Relaxed structures: Pm-3m NbIr3(111) on Pm-3m LuMg(111)

1 cell of NbIr3(111) on 1 of LuMg(111), with [1-10] along [10-1]; the film is strained by −4.6% and −4.6% in the plane and +2.0% along its normal. The learned potential PET-MAD placed the film on the substrate, for up to three pairs of terminations. DFT then relaxed up to 6 Å on each side of the interface, with the rest of the substrate held and the rest of the film rigid, and the same atoms of each slab alone.

The interface (18 Ir, 6 Lu, 6 Mg and 6 Nb atoms), relaxed in r2SCAN+rVV10:
36
Lattice="5.2462 0 0 -2.6231 4.5434 0 0 0 38.4" pbc="T T F"
Mg 0.003 3.028 6.853
Lu 2.625 1.51 7.971
Mg 2.625 4.538 8.627
Lu 0 3.03 9.852
Mg 2.626 1.513 11.037
Lu 0 0 11.984
Mg 0 3.029 13.055
Lu 2.626 1.512 14.365
Mg -2.618 4.538 15.002
Lu 0.008 3.02 16.301
Mg 2.632 1.503 17.894
Lu -2.612 4.53 18.022
Nb 0.006 3.018 19.811
Ir 1.332 0.752 20.264
Ir 3.933 0.751 20.257
Ir 2.631 3.002 20.264
Ir 0.005 1.513 22.52
Nb 2.629 1.503 22.517
Ir -1.296 3.769 22.507
Ir 1.308 3.771 22.52
Nb -2.616 4.532 24.745
Ir -1.304 2.26 24.818
Ir 1.319 2.26 24.816
Ir 0.007 4.53 24.818
Ir 1.317 0.747 27.101
Ir 3.939 0.745 27.1
Nb 0.006 3.017 27.101
Ir 2.629 3.018 27.101
Ir 0.006 1.502 29.375
Nb 2.628 1.503 29.428
Ir -1.307 3.774 29.375
Ir 1.318 3.776 29.374
Ir 2.63 0.004 31.615
Ir 1.332 2.248 31.615
Ir 3.926 2.248 31.613
Nb 2.63 4.53 31.659

The slab of Pm-3m LuMg(111) alone (6 Lu and 6 Mg atoms), relaxed in r2SCAN+rVV10:
12
Lattice="5.2462 0 0 -2.6231 4.5434 0 0 0 25.6" pbc="T T F"
Mg 0.003 3.028 7.075
Lu 2.625 1.51 8.194
Mg 2.625 4.538 8.85
Lu 0 3.03 10.075
Mg 2.626 1.513 11.26
Lu 0 0 12.207
Mg 0 3.029 13.277
Lu 2.626 1.513 14.382
Mg -2.601 4.532 15.393
Lu 0.026 3.015 16.567
Mg 2.651 1.5 17.586
Lu -2.584 4.522 18.51

The strained slab of Pm-3m NbIr3(111) alone (18 Ir and 6 Nb atoms), relaxed in r2SCAN+rVV10:
24
Lattice="5.2462 0 0 -2.6231 4.5434 0 0 0 25.6" pbc="T T F"
Ir 1.307 0.756 7.072
Ir 3.904 0.756 7.079
Nb -0.011 3.016 7.104
Ir 2.605 3.004 7.072
Nb 2.598 1.51 9.215
Ir -0.023 1.507 9.372
Ir -1.338 3.782 9.377
Ir 1.29 3.78 9.372
Ir 1.294 2.262 11.626
Ir 3.911 2.262 11.626
Ir -0.02 4.539 11.626
Nb 2.604 4.535 11.667
Ir 1.289 0.752 13.931
Ir 3.911 0.75 13.93
Nb -0.023 3.022 13.931
Ir 2.6 3.023 13.931
Ir -0.022 1.507 16.205
Ir -1.335 3.78 16.204
Ir 1.289 3.781 16.204
Nb 2.6 1.508 16.258
Ir 2.602 0.009 18.445
Ir 1.304 2.254 18.445
Ir 3.898 2.253 18.443
Nb 2.601 4.535 18.489

The interface (18 Ir, 6 Lu, 6 Mg and 6 Nb atoms), relaxed in r2SCAN+rVV10:
36
Lattice="5.2462 0 0 -2.6231 4.5434 0 0 0 38.4" pbc="T T F"
Lu 0.001 0.002 6.828
Mg 0.002 3.03 7.85
Lu 2.627 1.516 8.792
Mg 0.003 0 9.93
Lu -0.002 3.029 11.016
Mg 2.623 1.514 12.039
Lu 0 0 13.11
Mg 0.007 3.025 14.338
Lu 2.637 1.506 15.069
Mg -2.616 4.537 16.423
Lu 0.008 3.021 17.914
Mg 2.623 1.511 18.12
Nb 5.237 0.002 19.852
Ir 2.617 0.004 20.288
Ir 1.314 2.267 20.28
Ir 3.925 2.27 20.288
Ir 3.944 0.748 22.546
Nb -0.002 3.027 22.471
Ir 1.299 0.753 22.569
Ir 2.618 3.037 22.569
Ir -0.004 1.512 24.842
Nb 2.619 1.514 24.785
Ir -1.311 3.783 24.837
Ir 1.309 3.786 24.842
Ir 2.618 0 27.123
Ir 1.306 2.27 27.122
Ir 3.93 2.272 27.123
Nb 2.618 4.542 27.122
Ir 1.307 0.758 29.395
Ir 3.929 0.756 29.396
Nb -0.005 3.028 29.45
Ir 2.619 3.027 29.396
Ir -0.003 1.529 31.637
Ir -1.301 3.774 31.637
Ir 1.293 3.774 31.635
Nb 2.619 1.512 31.681

The slab of Pm-3m LuMg(111) alone (6 Lu and 6 Mg atoms), relaxed in r2SCAN+rVV10:
12
Lattice="5.2462 0 0 -2.6231 4.5434 0 0 0 25.6" pbc="T T F"
Lu 0.001 0.002 7.084
Mg 0.002 3.03 8.106
Lu 2.627 1.516 9.048
Mg 0.003 0 10.186
Lu -0.002 3.029 11.272
Mg 2.623 1.514 12.294
Lu 0 0 13.365
Mg 0.001 3.029 14.368
Lu 2.626 1.513 15.54
Mg -2.616 4.54 16.766
Lu 0.012 3.022 17.434
Mg 2.63 1.511 18.567
